Relaxed structures from a DFT study of these cases:
- an O dangling bond (backed by two Hf) with added H near the interface of amorphous HfO2 on monolayer WS2
- an O dangling bond (backed by two Hf) near the interface of amorphous HfO2 on monolayer WS2

They can include metastable forms and reference structures, such as a clean host or a free molecule. Learned potentials proposed many of the starting structures, and made any amorphous part.

A periodic cell (H9Hf46O96S32W16, net moment 1 μB), relaxed in r2SCAN+rVV10:
199
Lattice="12.6808 0 0 0 10.9819 0 0 0 19.6542" pbc="T T T"
S 1.354 1.327 1.538
S 4.502 1.335 1.547
S 7.638 1.35 1.454
S 6.087 4.074 1.524
S 9.287 4.053 1.519
S 12.455 4.052 1.532
S 1.365 6.808 1.525
S 7.684 6.829 1.503
S 10.871 6.79 1.482
S 2.957 9.578 1.534
S 6.105 9.583 1.548
S 9.305 9.6 1.539
S 12.49 9.562 1.498
S 10.859 1.311 1.567
S 2.926 4.066 1.565
S 4.498 6.842 1.559
W 10.926 8.61 3.046
W 2.922 0.418 3.115
W 6.117 0.44 3.101
W 12.477 0.374 3.094
W 9.158 0.484 3.084
W 1.345 3.148 3.124
W 7.677 3.144 3.073
W 4.517 3.163 3.112
W 10.863 3.163 3.104
W 2.936 5.901 3.113
W 6.109 5.913 3.083
W 9.269 5.902 3.059
W 12.446 5.896 3.078
W 1.37 8.64 3.081
W 4.529 8.668 3.113
W 7.692 8.652 3.075
S 6.119 4.088 4.648
S 9.263 4.083 4.644
S 7.702 6.829 4.632
S 10.846 6.804 4.619
S 12.473 9.526 4.627
S 9.31 9.559 4.578
S 1.327 1.31 4.673
S 4.518 1.331 4.674
S 10.825 1.302 4.651
S 7.644 1.372 4.711
S 2.944 4.077 4.689
S 12.438 4.086 4.665
S 1.351 6.814 4.659
S 4.538 6.824 4.66
S 2.937 9.558 4.672
S 6.13 9.574 4.67
H 8.971 10.075 6.668
H 11.381 7.363 6.804
H 8.971 3.37 7.153
O 2.455 1.995 7.288
O 11.898 10.618 7.309
O 12.044 2.534 7.398
H 6.271 5.412 7.404
O 12.157 7.46 7.378
O 9.141 10.716 7.373
Hf 10.694 1.161 7.507
O 6.65 6.29 7.575
O 3.592 6.607 7.611
O 1.558 4.716 7.651
O 5.303 3.853 7.792
O 8.916 2.806 7.946
O 4.258 9.746 7.882
O 1.86 9.728 8.14
Hf 3.575 4.721 8.245
O 5.133 1.062 8.296
Hf 3.074 0.478 8.372
Hf 1.023 2.813 8.387
O 11.022 4.922 8.389
Hf 12.599 9.218 8.412
O 7.529 8.946 8.508
Hf 0.085 5.78 8.585
Hf 6.558 2.572 8.661
Hf 3.25 8.152 8.714
Hf 5.949 10.183 8.87
O 1.277 7.454 9.143
O 7.472 0.655 9.258
Hf 7.176 7.014 9.273
O 10.427 0.711 9.429
O 1.029 1.087 9.38
O 9.105 6.411 9.435
Hf 9.064 10.047 9.413
O 10.71 8.849 9.464
O 3.009 3.203 9.606
O 7.435 4.412 9.57
Hf 9.563 4.366 9.623
O 5.261 8.036 9.629
O 0.676 4.243 10.021
O 3.628 5.624 10.119
O 3.166 0.176 10.378
O 5.926 2.539 10.536
O 12.113 6.487 10.454
O 0.324 9.66 10.5
O 11.125 3.181 10.588
O 5.785 10.548 10.806
O 3.027 8.25 10.861
O 8.432 8.531 10.874
O 8.548 2.657 10.998
Hf 10.166 7.317 10.978
H 12.161 9.607 11.01
O 6.527 6.234 11.129
Hf 1.234 0.616 11.291
Hf 10.288 1.557 11.312
Hf 0.942 7.682 11.267
O 8.85 10.93 11.325
Hf 7.072 1.07 11.446
Hf 2.839 4.088 11.391
O 10.196 5.299 11.424
Hf 4.633 6.896 11.387
Hf 6.815 4.17 11.568
Hf 12.135 4.658 11.661
Hf 4.04 10.151 11.899
O 1.467 5.636 11.962
O 1.776 2.369 12.134
O 11.648 8.264 12.117
O 12.035 0.737 12.182
O 4.821 4.417 12.214
O 5.27 8.582 12.498
O 2.099 10.304 12.559
Hf 8.251 9.318 12.785
O 6.831 2.474 13.041
O 9.284 7.412 13.014
O 4.57 0.622 13.054
O 8.161 4.707 13.054
O 1.494 7.963 13.118
O 3.738 6.617 13.244
O 7.152 10.916 13.222
O 9.81 1.74 13.297
O 12.315 3.629 13.4
O 9.962 9.859 13.518
O 2.74 4.126 13.656
O 12.186 6.209 13.704
Hf 1.774 6.144 14.076
Hf 11.049 7.993 14.099
Hf 11.171 0.415 14.168
Hf 1.333 2.67 14.209
O 6.011 6.008 14.219
Hf 8.527 3.055 14.303
Hf 8.055 6.317 14.424
Hf 5.056 7.829 14.389
O 7.207 8.352 14.431
Hf 1.607 9.521 14.447
Hf 5.892 0.929 14.483
Hf 4.605 4.552 14.463
O 12.247 9.642 14.565
O 1.72 0.616 14.709
O 3.559 9.143 14.877
O 4.762 2.565 15.112
Hf 11.551 4.835 15.23
O 9.997 6.225 15.17
O 12.436 1.821 15.372
O 0.93 4.614 15.372
O 10.182 3.317 15.475
O 7.816 4.57 15.531
O 3.394 5.834 15.548
O 1.358 7.591 15.453
O 7.515 1.837 15.558
O 5.709 10.309 15.672
O 10.174 0.584 15.825
O 9.947 8.752 15.894
O 2.266 2.671 16.145
O 5.243 7.829 16.418
O 11.983 6.588 16.483
O 7.859 6.968 16.504
O 5.288 4.55 16.6
Hf 7.086 8.926 16.655
O 1.641 9.733 16.69
Hf 1.289 0.785 16.763
Hf 3.9 9.566 16.895
Hf 11.217 2.138 17.072
Hf 4.242 2.543 17.104
O 11.819 4.132 17.199
Hf 10.163 7.163 17.158
O 8.08 10.575 17.152
O 3.351 0.594 17.306
Hf 0.82 7.786 17.322
O 12.069 0.178 17.42
Hf 1.225 4.048 17.353
Hf 7.212 5.108 17.36
Hf 10.254 10.233 17.384
Hf 7.74 1.596 17.541
Hf 3.81 6.046 17.507
O 3.061 7.97 17.842
O 5.791 1.624 17.907
O 1.624 5.982 17.91
O 0.549 2.268 18.046
O 11.585 8.526 17.974
O 3.256 4.059 18.087
O 9.745 1.307 18.208
O 7.844 3.473 18.154
O 9.167 5.694 18.249
O 5.65 9.503 18.172
O 8.922 8.565 18.266
O 5.687 6.09 18.542
H 5.835 10.352 18.6
H 9.537 4.946 18.734
H 5.853 6.751 19.224
H 8.834 8.51 19.227

A periodic cell (H9Hf46O96S32W16, charge -1), relaxed in r2SCAN+rVV10:
199
Lattice="12.6808 0 0 0 10.9819 0 0 0 19.6542" pbc="T T T"
S 7.601 1.348 1.317
S 1.316 1.344 1.527
S 4.475 1.347 1.541
S 6.072 4.081 1.524
S 9.238 4.067 1.52
S 12.408 4.063 1.528
S 1.322 6.819 1.516
S 10.832 6.811 1.469
S 4.461 6.856 1.536
S 7.652 6.861 1.485
S 2.914 9.591 1.519
S 6.063 9.617 1.54
S 9.269 9.645 1.533
S 12.454 9.577 1.489
S 10.808 1.317 1.573
S 2.889 4.079 1.552
W 9.225 5.945 3.05
W 10.894 8.631 3.038
W 2.879 0.422 3.102
W 12.449 0.382 3.088
W 6.155 0.502 3.083
W 9.039 0.556 3.071
W 7.649 3.048 3.061
W 1.307 3.165 3.116
W 4.483 3.179 3.097
W 10.82 3.174 3.103
W 2.903 5.914 3.098
W 12.403 5.909 3.071
W 6.084 5.952 3.065
W 1.334 8.653 3.07
W 4.476 8.68 3.097
W 7.655 8.679 3.057
S 4.495 1.343 4.649
S 10.773 1.303 4.647
S 6.103 4.098 4.617
S 9.204 4.096 4.633
S 1.315 6.824 4.644
S 4.505 6.838 4.646
S 10.806 6.828 4.618
S 7.663 6.866 4.62
S 12.439 9.537 4.62
S 6.09 9.609 4.647
S 9.265 9.609 4.551
S 1.294 1.327 4.667
S 2.915 4.091 4.676
S 12.395 4.099 4.659
S 2.899 9.57 4.661
S 7.601 1.387 4.815
H 8.955 10.072 6.647
H 11.444 7.359 6.737
H 8.951 3.354 7.137
O 2.459 1.998 7.298
O 11.918 10.631 7.319
O 12.036 2.535 7.419
H 6.276 5.413 7.374
O 12.174 7.459 7.372
O 9.165 10.674 7.378
Hf 10.689 1.157 7.47
O 6.648 6.286 7.58
O 3.595 6.599 7.621
O 1.558 4.711 7.657
O 5.307 3.845 7.799
O 4.262 9.741 7.887
O 8.913 2.816 7.95
O 1.866 9.724 8.148
Hf 3.578 4.71 8.24
O 5.135 1.058 8.304
Hf 3.08 0.476 8.372
Hf 1.021 2.809 8.39
O 11.03 4.923 8.393
Hf 12.604 9.216 8.405
O 7.531 8.935 8.515
Hf 6.567 2.565 8.65
Hf 0.09 5.782 8.578
Hf 3.255 8.148 8.716
Hf 5.956 10.178 8.866
O 1.283 7.448 9.149
O 7.477 0.646 9.252
Hf 7.18 7.002 9.273
O 10.415 0.717 9.411
O 1.039 1.084 9.384
O 9.111 6.407 9.432
Hf 9.072 10.04 9.404
O 10.721 8.844 9.468
O 3.016 3.199 9.611
O 7.438 4.413 9.574
Hf 9.566 4.36 9.613
O 5.265 8.025 9.631
O 0.686 4.238 10.027
O 3.633 5.618 10.121
O 3.175 0.174 10.381
O 5.939 2.531 10.534
O 12.117 6.482 10.452
O 0.331 9.656 10.499
O 11.129 3.178 10.584
O 5.793 10.54 10.804
O 3.032 8.247 10.863
O 8.44 8.524 10.876
O 8.552 2.65 10.992
Hf 10.172 7.312 10.977
H 12.166 9.606 11.004
O 6.533 6.227 11.135
Hf 1.242 0.611 11.291
Hf 10.291 1.55 11.297
Hf 0.945 7.679 11.267
O 8.854 10.923 11.322
Hf 7.078 1.062 11.445
Hf 2.841 4.087 11.39
O 10.198 5.295 11.422
Hf 4.639 6.891 11.385
Hf 6.823 4.16 11.569
Hf 12.136 4.655 11.657
Hf 4.049 10.148 11.9
O 1.468 5.636 11.964
O 1.783 2.363 12.135
O 11.654 8.258 12.117
O 12.038 0.733 12.171
O 4.827 4.405 12.215
O 5.276 8.578 12.497
O 2.108 10.3 12.56
Hf 8.255 9.31 12.784
O 6.841 2.461 13.046
O 9.291 7.405 13.014
O 4.586 0.61 13.061
O 8.168 4.692 13.058
O 1.501 7.961 13.117
O 3.743 6.612 13.24
O 7.161 10.909 13.227
O 9.813 1.735 13.288
O 12.32 3.628 13.396
O 9.968 9.852 13.512
O 2.74 4.126 13.654
O 12.189 6.208 13.705
Hf 1.778 6.144 14.077
Hf 11.052 7.989 14.103
Hf 11.175 0.414 14.158
Hf 1.335 2.669 14.207
O 6.016 6.002 14.211
Hf 8.526 3.037 14.322
Hf 8.06 6.307 14.421
Hf 5.062 7.823 14.389
O 7.211 8.342 14.428
Hf 1.613 9.518 14.448
Hf 5.907 0.924 14.497
Hf 4.608 4.549 14.46
O 12.253 9.64 14.557
O 1.723 0.614 14.703
O 3.565 9.139 14.877
O 4.763 2.561 15.102
Hf 11.554 4.833 15.229
O 10.001 6.218 15.172
O 12.438 1.819 15.364
O 0.933 4.615 15.371
O 10.19 3.312 15.468
O 7.818 4.565 15.529
O 3.398 5.837 15.544
O 1.357 7.59 15.452
O 7.519 1.827 15.589
O 5.712 10.301 15.682
O 10.183 0.576 15.813
O 9.953 8.742 15.888
O 2.263 2.671 16.14
O 5.247 7.818 16.41
O 11.985 6.587 16.483
O 7.867 6.959 16.501
O 5.29 4.548 16.587
Hf 7.095 8.914 16.665
O 1.645 9.732 16.685
Hf 1.292 0.784 16.758
Hf 3.91 9.569 16.896
Hf 11.218 2.134 17.067
Hf 4.239 2.551 17.096
O 8.088 10.569 17.132
O 11.82 4.13 17.194
Hf 10.167 7.16 17.165
O 3.352 0.592 17.293
Hf 0.823 7.787 17.324
O 12.076 0.174 17.407
Hf 1.225 4.05 17.353
Hf 7.22 5.101 17.362
Hf 10.257 10.233 17.381
Hf 3.815 6.05 17.507
Hf 7.725 1.574 17.602
O 3.062 7.972 17.831
O 5.77 1.643 17.903
O 1.625 5.984 17.903
O 0.548 2.266 18.036
O 11.588 8.528 17.967
O 7.869 3.465 18.131
O 3.254 4.066 18.076
O 9.758 1.289 18.197
O 5.66 9.454 18.174
O 9.165 5.694 18.25
O 8.923 8.566 18.261
O 5.692 6.076 18.531
H 5.853 10.214 18.739
H 9.522 4.979 18.794
H 8.84 8.547 19.227
H 5.848 6.666 19.279

A periodic cell (H9Hf46O96S32W16, charge +1), relaxed in r2SCAN+rVV10:
199
Lattice="12.6808 0 0 0 10.9819 0 0 0 19.6542" pbc="T T T"
S 1.415 1.405 1.537
S 4.563 1.41 1.545
S 7.729 1.405 1.51
S 10.931 1.409 1.535
S 6.146 4.146 1.528
S 9.344 4.13 1.521
S 12.521 4.136 1.529
S 1.423 6.887 1.526
S 7.734 6.89 1.504
S 10.929 6.874 1.489
S 12.531 9.646 1.492
S 3.006 9.653 1.533
S 6.151 9.652 1.546
S 9.342 9.66 1.509
S 2.991 4.146 1.568
S 4.555 6.911 1.562
W 10.941 8.715 3.039
W 2.988 0.491 3.113
W 6.157 0.495 3.102
W 9.324 0.496 3.072
W 12.51 0.474 3.087
W 1.407 3.227 3.121
W 4.58 3.233 3.117
W 7.744 3.235 3.076
W 10.927 3.238 3.099
W 2.993 5.98 3.12
W 6.162 5.982 3.089
W 9.33 5.978 3.058
W 12.512 5.975 3.079
W 1.417 8.72 3.078
W 4.579 8.734 3.114
W 7.745 8.721 3.068
S 10.899 1.389 4.65
S 9.328 4.16 4.642
S 7.758 6.899 4.633
S 10.906 6.894 4.608
S 9.35 9.614 4.587
S 12.508 9.612 4.62
S 1.383 1.384 4.663
S 4.577 1.402 4.68
S 7.746 1.412 4.651
S 3.001 4.149 4.692
S 6.179 4.158 4.656
S 12.5 4.164 4.665
S 1.402 6.899 4.662
S 4.593 6.898 4.67
S 2.984 9.635 4.669
S 6.182 9.64 4.667
H 9.003 10.065 6.715
H 11.262 7.407 7.017
H 9.005 3.362 7.17
O 2.472 1.988 7.266
O 11.896 10.61 7.33
O 12.051 2.54 7.384
H 6.278 5.386 7.399
O 12.126 7.476 7.443
O 9.14 10.74 7.389
O 6.695 6.254 7.539
Hf 10.718 1.152 7.57
O 1.558 4.716 7.639
O 3.644 6.571 7.58
O 5.314 3.831 7.786
O 4.308 9.727 7.845
O 8.936 2.78 7.947
O 1.909 9.698 8.015
Hf 3.579 4.692 8.242
Hf 3.087 0.45 8.336
O 5.153 1.044 8.277
Hf 1.038 2.802 8.381
O 11.016 4.937 8.403
O 7.556 8.93 8.508
Hf 12.658 9.244 8.468
Hf 0.099 5.776 8.608
Hf 6.565 2.552 8.672
Hf 3.288 8.131 8.657
Hf 5.975 10.172 8.862
O 1.333 7.418 9.091
Hf 7.166 6.996 9.249
O 7.486 0.648 9.276
O 1.021 1.049 9.328
O 9.096 6.402 9.438
Hf 9.08 10.03 9.442
O 10.445 0.695 9.474
O 10.691 8.822 9.496
O 2.98 3.17 9.585
Hf 9.578 4.336 9.626
O 7.449 4.376 9.569
O 5.282 8.001 9.598
O 0.646 4.247 9.998
O 3.643 5.572 10.114
O 3.161 0.131 10.34
O 0.475 9.611 10.433
O 5.924 2.514 10.541
O 12.138 6.558 10.508
O 11.124 3.164 10.611
O 3.074 8.228 10.819
O 5.795 10.521 10.797
Hf 10.134 7.281 10.948
O 8.42 8.508 10.897
O 8.543 2.629 11.032
O 6.529 6.202 11.112
Hf 1.175 0.488 11.227
Hf 0.995 7.816 11.184
Hf 10.294 1.547 11.352
Hf 2.832 4.021 11.396
O 10.195 5.287 11.397
Hf 4.634 6.86 11.367
O 8.863 10.902 11.355
Hf 7.075 1.042 11.457
Hf 6.815 4.143 11.562
Hf 12.15 4.685 11.673
Hf 4.047 10.135 11.873
O 1.484 5.541 11.975
H 11.573 9.351 12.005
O 1.731 2.302 12.1
O 12.005 0.638 12.216
O 4.823 4.384 12.22
O 11.628 8.396 12.167
O 5.263 8.555 12.488
O 2.107 10.254 12.543
Hf 8.25 9.282 12.806
O 4.569 0.605 13.037
O 9.299 7.375 13.037
O 6.814 2.445 13.056
O 8.161 4.675 13.053
O 1.449 7.918 13.083
O 3.722 6.601 13.22
O 7.146 10.881 13.232
O 9.802 1.693 13.335
O 12.271 3.586 13.388
O 12.065 6.178 13.569
O 9.96 9.803 13.575
O 2.75 4.044 13.653
Hf 1.795 6.11 14.028
Hf 11.158 0.377 14.211
Hf 1.307 2.619 14.159
O 5.983 5.976 14.21
Hf 8.499 3.019 14.305
Hf 11.01 7.927 14.25
Hf 4.606 4.487 14.45
Hf 8.017 6.275 14.414
Hf 5.034 7.8 14.373
O 7.188 8.317 14.433
Hf 1.604 9.48 14.42
Hf 5.876 0.894 14.481
O 12.236 9.583 14.626
O 1.671 0.58 14.693
O 3.565 9.157 14.864
O 4.749 2.519 15.132
Hf 11.52 4.804 15.14
O 9.92 6.144 15.204
O 0.896 4.62 15.315
O 12.403 1.796 15.378
O 1.447 7.563 15.414
O 10.159 3.288 15.472
O 7.757 4.52 15.527
O 3.392 5.778 15.517
O 7.501 1.791 15.566
O 5.715 10.295 15.703
O 10.142 0.544 15.862
O 9.842 8.717 15.945
O 2.227 2.647 16.123
O 11.921 6.789 16.193
O 5.223 7.803 16.402
O 7.819 6.922 16.515
O 5.258 4.507 16.621
Hf 7.081 8.895 16.648
Hf 1.251 0.77 16.747
O 1.625 9.716 16.675
Hf 3.89 9.548 16.888
Hf 11.18 2.151 17.067
Hf 4.204 2.523 17.111
O 11.775 4.214 17.148
Hf 10.12 7.108 17.171
Hf 0.796 7.802 17.249
O 8.056 10.542 17.24
O 3.315 0.578 17.308
Hf 1.186 4.053 17.295
O 12.044 0.156 17.442
Hf 7.168 5.072 17.357
Hf 10.224 10.217 17.431
Hf 7.708 1.572 17.542
Hf 3.778 6.032 17.472
O 1.537 5.994 17.843
O 3.046 7.952 17.832
O 5.761 1.623 17.929
O 0.473 2.293 18.01
O 11.556 8.448 17.994
O 3.192 4.062 18.069
O 9.73 1.305 18.228
O 7.83 3.45 18.168
O 5.636 9.434 18.183
O 9.124 5.674 18.294
O 8.894 8.504 18.291
O 5.64 6.083 18.539
H 5.843 10.271 18.623
H 9.477 4.889 18.729
H 5.805 6.853 19.097
H 8.746 8.309 19.223

A periodic cell (H9Hf46O96S32W16, charge -1), relaxed in r2SCAN+rVV10:
199
Lattice="12.6808 0 0 0 10.9819 0 0 0 19.6542" pbc="T T T"
S 1.358 1.369 1.531
S 4.505 1.374 1.537
S 7.674 1.369 1.502
S 10.873 1.374 1.524
S 6.088 4.112 1.515
S 9.286 4.099 1.509
S 12.464 4.103 1.52
S 10.873 6.844 1.483
S 1.365 6.855 1.52
S 7.678 6.857 1.495
S 2.947 9.617 1.529
S 6.092 9.615 1.541
S 9.281 9.621 1.509
S 12.471 9.611 1.488
S 2.931 4.111 1.557
S 4.498 6.873 1.55
W 9.274 5.945 3.05
W 10.883 8.681 3.038
W 12.452 0.441 3.08
W 2.929 0.456 3.108
W 6.1 0.46 3.093
W 9.267 0.463 3.066
W 1.349 3.191 3.113
W 4.522 3.199 3.106
W 7.687 3.202 3.064
W 10.87 3.205 3.087
W 2.936 5.945 3.111
W 6.105 5.947 3.078
W 12.454 5.941 3.073
W 1.357 8.688 3.076
W 4.52 8.696 3.108
W 7.685 8.684 3.065
S 7.689 1.38 4.641
S 10.843 1.36 4.639
S 6.121 4.123 4.645
S 9.27 4.126 4.631
S 7.7 6.861 4.627
S 10.85 6.858 4.607
S 9.291 9.58 4.583
S 12.448 9.583 4.62
S 1.326 1.351 4.661
S 4.52 1.369 4.672
S 2.944 4.114 4.682
S 12.442 4.129 4.657
S 1.345 6.863 4.657
S 4.536 6.859 4.663
S 2.926 9.599 4.666
S 6.121 9.606 4.662
H 8.982 10.072 6.706
H 9 3.403 7.145
H 11.193 7.493 7.093
O 2.417 1.988 7.237
O 11.883 10.657 7.33
O 12.023 2.564 7.365
H 6.271 5.394 7.436
O 12.095 7.558 7.429
O 9.114 10.772 7.353
O 6.678 6.275 7.538
Hf 10.682 1.185 7.569
O 1.548 4.756 7.608
O 3.57 6.64 7.57
O 5.292 3.868 7.763
O 4.256 9.769 7.801
O 8.942 2.827 7.926
O 1.866 9.76 8.029
Hf 3.567 4.747 8.237
Hf 3.047 0.496 8.348
O 5.088 1.087 8.266
O 10.983 5.008 8.281
Hf 1.009 2.84 8.382
O 7.532 8.96 8.447
Hf 12.615 9.31 8.521
Hf 0.079 5.827 8.567
Hf 6.523 2.576 8.705
Hf 3.232 8.193 8.665
Hf 5.945 10.197 8.79
O 1.279 7.496 9.106
O 7.413 0.69 9.193
Hf 7.17 7.029 9.252
O 1.007 1.124 9.385
O 9.1 6.458 9.374
Hf 9.016 10.062 9.436
O 10.361 0.726 9.45
O 2.932 3.264 9.544
Hf 9.583 4.447 9.546
O 10.661 8.887 9.46
O 7.447 4.405 9.563
O 5.27 8.041 9.552
O 0.515 4.253 9.912
O 3.709 5.605 10.097
O 3.176 0.151 10.351
O 12.118 6.542 10.428
O 5.818 2.566 10.542
O 0.466 9.695 10.486
O 11.016 3.183 10.591
O 5.795 10.444 10.732
O 3.067 8.284 10.808
O 8.387 8.517 10.842
O 8.344 2.606 11.05
Hf 10.158 7.367 10.959
O 6.515 6.229 11.105
Hf 0.854 7.862 11.229
Hf 1.257 0.521 11.295
Hf 10.065 1.601 11.294
Hf 4.623 6.942 11.325
O 8.642 10.928 11.312
Hf 2.918 4.06 11.431
O 10.184 5.342 11.355
Hf 6.856 1.046 11.533
Hf 6.824 4.168 11.58
Hf 12.127 4.681 11.636
H 11.031 0.067 11.946
O 1.465 5.516 11.926
Hf 4.071 10.128 11.866
O 2.028 2.329 12.013
O 11.598 8.227 12.143
O 4.848 4.331 12.264
O 5.271 8.563 12.536
O 2.215 10.273 12.604
O 4.825 0.683 12.834
Hf 8.177 9.286 12.775
O 0.121 1.045 12.912
O 8.196 4.685 13.05
O 9.216 7.375 12.992
O 6.798 2.504 13.113
O 3.714 6.558 13.136
O 1.489 7.923 13.072
O 9.854 1.807 13.289
O 7.202 10.919 13.328
O 12.323 3.649 13.365
O 9.868 9.77 13.554
O 2.724 4.056 13.678
O 12.173 6.183 13.67
Hf 11.184 0.336 13.982
Hf 1.748 6.072 14.004
Hf 1.283 2.451 14.066
Hf 11.003 7.947 14.084
O 6.005 5.918 14.201
Hf 8.533 3.042 14.305
Hf 4.59 4.445 14.432
Hf 8.035 6.289 14.416
Hf 4.981 7.694 14.39
O 7.146 8.308 14.445
Hf 1.602 9.469 14.45
Hf 5.901 0.913 14.527
O 12.232 9.567 14.556
O 1.888 0.512 14.827
O 3.558 9.076 14.894
O 4.724 2.486 15.137
O 9.98 6.173 15.147
Hf 11.577 4.793 15.185
O 12.504 1.777 15.427
O 0.937 4.632 15.37
O 1.383 7.534 15.419
O 10.19 3.283 15.48
O 7.82 4.535 15.542
O 3.473 5.877 15.47
O 7.509 1.815 15.566
O 5.657 10.326 15.723
O 10.255 0.532 15.757
O 9.882 8.696 15.889
O 2.272 2.624 16.147
O 11.966 6.577 16.422
O 5.247 7.788 16.414
O 7.835 6.922 16.505
O 5.28 4.486 16.611
Hf 7.085 8.89 16.603
O 1.63 9.669 16.712
Hf 1.288 0.743 16.79
Hf 3.891 9.531 16.895
Hf 11.231 2.1 17.025
Hf 4.201 2.483 17.127
Hf 10.149 7.119 17.13
O 8.066 10.551 17.122
O 11.817 4.107 17.182
Hf 1.22 4.001 17.303
Hf 7.181 5.069 17.348
Hf 0.811 7.738 17.27
Hf 10.258 10.215 17.303
O 3.336 0.543 17.41
O 12.066 0.143 17.473
Hf 7.732 1.568 17.531
Hf 3.802 6.013 17.458
O 5.788 1.583 17.941
O 1.628 5.945 17.876
O 3.082 7.926 17.86
O 11.571 8.471 17.954
O 0.549 2.251 18.074
O 3.253 4.033 18.09
O 9.728 1.278 18.172
O 7.815 3.449 18.188
O 8.898 8.531 18.245
O 5.665 9.441 18.18
O 9.155 5.669 18.267
O 5.663 6.099 18.549
H 5.855 10.322 18.538
H 9.538 4.865 18.634
H 5.829 6.953 18.969
H 8.768 8.394 19.188
